Relaxed structures from a DFT study of a free-standing (111) film of 5 cation layers cut from cubic P-43m HfO2; at +3% biaxial strain, bare

They can include metastable forms, forms that only their symmetry keeps from distorting, and reference structures, such as a clean host or a free molecule. Many lattices were held, and may come from another functional. Learned potentials proposed many of the starting structures, and made any amorphous part.

A bulk crystal (HfO2), relaxed in r2SCAN+rVV10 with the lattice of the film's plane held:
{"group": "R3m", "cell": {"a": 7.375, "c": 8.485}, "sites": [["Hf", "3a", 0, 0, 0.0095], ["Hf", "9b", 0.1684, 0.3368, 0.3309], ["O", "3a", 0, 0, 0.2785], ["O", "3a", 0, 0, 0.7728], ["O", "9b", 0.0274, 0.5137, 0.7393], ["O", "9b", 0.0411, 0.5205, 0.2429]]}

A film (20 Hf and 40 O atoms), relaxed in r2SCAN+rVV10:
60
Lattice="7.3751 0 0 3.6876 6.3871 0 0 0 27.5" pbc="T T F"
O 3.452 5.02 7.016
O 7.647 4.043 7.263
O 5.402 1.088 7.447
O 1.603 1.278 7.391
Hf 7.166 2.195 7.911
Hf 9.094 5.284 8.016
Hf 5.069 5.504 8.111
Hf 3.564 1.933 8.185
O 5.1 3.419 8.538
O 7.047 6.299 8.608
O 2.289 3.406 8.93
O 7.325 0.166 9.023
O 7.217 2.666 9.846
O 8.962 5.521 10.14
O 3.871 1.854 10.242
O 5.453 5.229 10.322
Hf 5.439 3.147 10.8
Hf 7.172 6.248 10.792
Hf 9.049 3.214 10.881
Hf 10.93 6.272 11.013
O 1.52 1.193 11.396
O 3.395 4.268 11.465
O 5.907 1.226 11.738
O 7.448 4.241 11.724
O 3.539 0.244 12.809
O 5.303 3.376 12.885
O 1.976 3.037 13.166
O 3.859 6.225 13.192
Hf 1.836 1.006 13.691
Hf 3.622 4.178 13.664
Hf 5.52 1.064 13.769
Hf 7.337 4.298 13.756
O 9.015 5.425 14.218
O 7.184 2.298 14.277
O 3.888 1.99 14.621
O 5.781 5.306 14.562
O 3.486 4.296 15.7
O 1.619 1.062 15.789
O 5.976 0.838 15.942
O 7.569 4.272 16.008
Hf 7.418 2.247 16.431
Hf 3.683 2.327 16.632
Hf 9.337 5.32 16.619
Hf 5.706 5.392 16.643
O 5.438 3.259 17.095
O 3.732 0.279 17.158
O 1.92 3.092 17.312
O 3.928 5.886 17.583
O 7.298 2.027 18.466
O 6.326 5.029 18.63
O 9.09 5.216 18.744
O 3.769 2.262 18.843
Hf 3.823 0.241 19.256
Hf 8.945 2.924 19.353
Hf 5.664 3.278 19.439
Hf 10.986 6.297 19.506
O 1.819 0.917 19.912
O 5.59 0.956 20.144
O 4.188 4.526 20.208
O 7.431 3.498 20.484

A film (20 Hf and 40 O atoms), relaxed in r2SCAN+rVV10:
60
Lattice="7.3751 0 0 3.6876 6.3871 0 0 0 27.4" pbc="T T F"
O 3.358 5.17 6.985
O 7.712 4.076 7.257
O 5.314 1.089 7.417
O 1.534 1.341 7.451
Hf 7.022 2.311 7.903
Hf 9.053 5.373 8.044
Hf 4.962 5.625 8.075
Hf 3.554 2.001 8.177
O 5.106 3.487 8.221
O 6.988 6.334 8.64
O 2.342 3.498 9.006
O 7.192 0.234 9.053
O 7.106 2.844 9.832
O 4.078 1.848 10.173
O 5.332 5.201 10.268
O 8.901 5.55 10.274
Hf 7.033 6.323 10.76
Hf 8.911 3.304 10.854
Hf 5.407 3.204 10.962
Hf 10.907 6.251 11.028
O 1.534 1.245 11.109
O 3.371 4.174 11.532
O 7.28 4.347 11.811
O 6.073 1.325 11.873
O 3.513 0.639 12.726
O 5.292 3.381 13.101
O 4.207 6.057 13.084
O 1.771 2.992 13.157
Hf 5.279 1.126 13.749
Hf 3.435 4.163 13.664
Hf 1.834 0.995 13.829
Hf 7.349 4.074 13.838
O 9.02 5.447 13.894
O 7.128 2.016 14.373
O 3.727 2.208 14.736
O 6.194 5.479 14.779
O 3.608 4.848 15.615
O 8.03 3.861 15.898
O 5.525 0.798 16.006
O 1.721 1.172 15.98
Hf 7.24 1.969 16.472
Hf 5.346 5.323 16.645
Hf 9.285 5.197 16.733
Hf 3.753 1.881 16.774
O 5.453 3.23 16.935
O 7.205 6.189 17.302
O 0.092 0.04 17.583
O 2.656 3.369 17.664
O 7.562 2.663 18.358
O 4.383 1.676 18.833
O 9.162 5.453 18.823
O 5.545 5.046 18.853
Hf 5.901 2.958 19.402
Hf 7.226 6.155 19.362
Hf 9.253 3.286 19.563
Hf 3.764 6.156 19.604
O 1.958 1.089 19.901
O 3.499 4.241 20.35
O 7.513 4.245 20.342
O 6.489 1.306 20.415

A film (20 Hf and 40 O atoms), relaxed in r2SCAN+rVV10 with its symmetry held:
60
Lattice="7.3751 0 0 3.6876 6.3871 0 0 0 26.9" pbc="T T F"
O 1.654 0.955 6.993
O 5.721 0.955 6.993
O 3.688 4.477 6.993
O 7.375 4.258 7.174
Hf 7.375 2.069 7.731
Hf 5.48 5.352 7.731
Hf 9.271 5.352 7.731
Hf 3.688 2.129 7.879
O 3.688 0.175 8.402
O 1.996 3.106 8.402
O 5.38 3.106 8.402
O 0 0 8.651
O 7.375 2.361 9.784
O 5.732 5.207 9.784
O 9.018 5.207 9.784
O 3.688 2.129 10.033
Hf 5.559 3.209 10.521
Hf 9.191 3.209 10.521
Hf 7.375 6.355 10.521
Hf 0 0 10.649
O 1.702 0.983 11.172
O 5.673 0.983 11.172
O 3.688 4.421 11.172
O 7.375 4.258 11.431
O 3.688 0.262 12.616
O 2.071 3.062 12.616
O 5.304 3.062 12.616
O 0 0 12.915
Hf 1.871 1.08 13.355
Hf 5.505 1.08 13.355
Hf 3.688 4.227 13.355
Hf 7.375 4.258 13.459
O 7.375 2.3 13.986
O 5.68 5.237 13.986
O 9.07 5.237 13.986
O 3.688 2.129 14.296
O 1.627 0.94 15.447
O 5.748 0.94 15.447
O 3.688 4.508 15.447
O 7.375 4.258 15.723
Hf 7.375 2.094 16.177
Hf 5.501 5.34 16.177
Hf 9.249 5.34 16.177
Hf 3.688 2.129 16.324
O 3.688 0.164 16.85
O 1.986 3.111 16.85
O 5.389 3.111 16.85
O 0 0 17.111
O 7.375 2.38 18.219
O 5.749 5.197 18.219
O 9.002 5.197 18.219
O 3.688 2.129 18.537
Hf 5.582 3.223 18.964
Hf 9.168 3.223 18.964
Hf 7.375 6.328 18.964
Hf 0 0 19.116
O 1.718 0.992 19.656
O 5.657 0.992 19.656
O 3.688 4.403 19.656
O 7.375 4.258 19.907

A film (20 Hf and 40 O atoms), relaxed in r2SCAN+rVV10:
60
Lattice="7.3751 0 0 3.6876 6.3871 0 0 0 27.4" pbc="T T F"
O 0.87 0.866 6.982
O 7.547 4.317 7.046
O 3.532 4.314 7.054
O 5.4 1.083 7.494
Hf 7.282 2.404 7.791
Hf 9.168 5.273 7.833
Hf 3.82 2.404 8.033
Hf 5.145 5.6 7.996
O 5.501 3.513 8.542
O 2.976 0.496 8.564
O 1.884 3.107 8.574
O 3.483 5.896 9.038
O 8.389 5.191 9.732
O 7.266 2.132 9.813
O 3.841 2.371 10.093
O 5.592 5.329 10.459
Hf 3.605 0.292 10.622
Hf 9.136 3.362 10.663
Hf 5.7 3.237 10.751
Hf 0.118 0.203 10.924
O 5.637 1.001 11.416
O 1.833 1.374 11.39
O 3.015 4.699 11.499
O 7.437 3.712 11.782
O 4.851 3.082 12.618
O 7.318 6.352 12.661
O 0.23 0.157 13.022
O 2.025 3.113 13.503
Hf 2.078 1.047 13.65
Hf 5.524 1.179 13.567
Hf 3.696 4.487 13.559
Hf 7.611 4.396 13.733
O 9.274 5.569 14.241
O 6.837 2.504 14.315
O 5.754 5.18 14.297
O 3.846 1.534 14.672
O 1.284 0.849 15.525
O 3.765 4.213 15.587
O 7.676 4.386 15.865
O 5.824 0.929 16.295
Hf 7.514 2.31 16.373
Hf 5.639 5.357 16.435
Hf 9.51 5.257 16.547
Hf 4.014 2.237 16.639
O 2.145 3.01 17.127
O 5.714 3.362 17.133
O 3.28 0.324 17.227
O 3.942 5.716 17.568
O 7.541 1.939 18.348
O 8.704 5.062 18.394
O 4.059 2.225 18.758
Hf 3.805 0.172 19.223
O 5.94 5.074 19.187
Hf 6.085 2.935 19.329
Hf 1.994 3.187 19.357
Hf 4.027 6.249 19.498
O 5.824 0.833 19.953
O 2.046 1.086 19.982
O 3.335 4.484 20.143
O 7.69 3.389 20.418
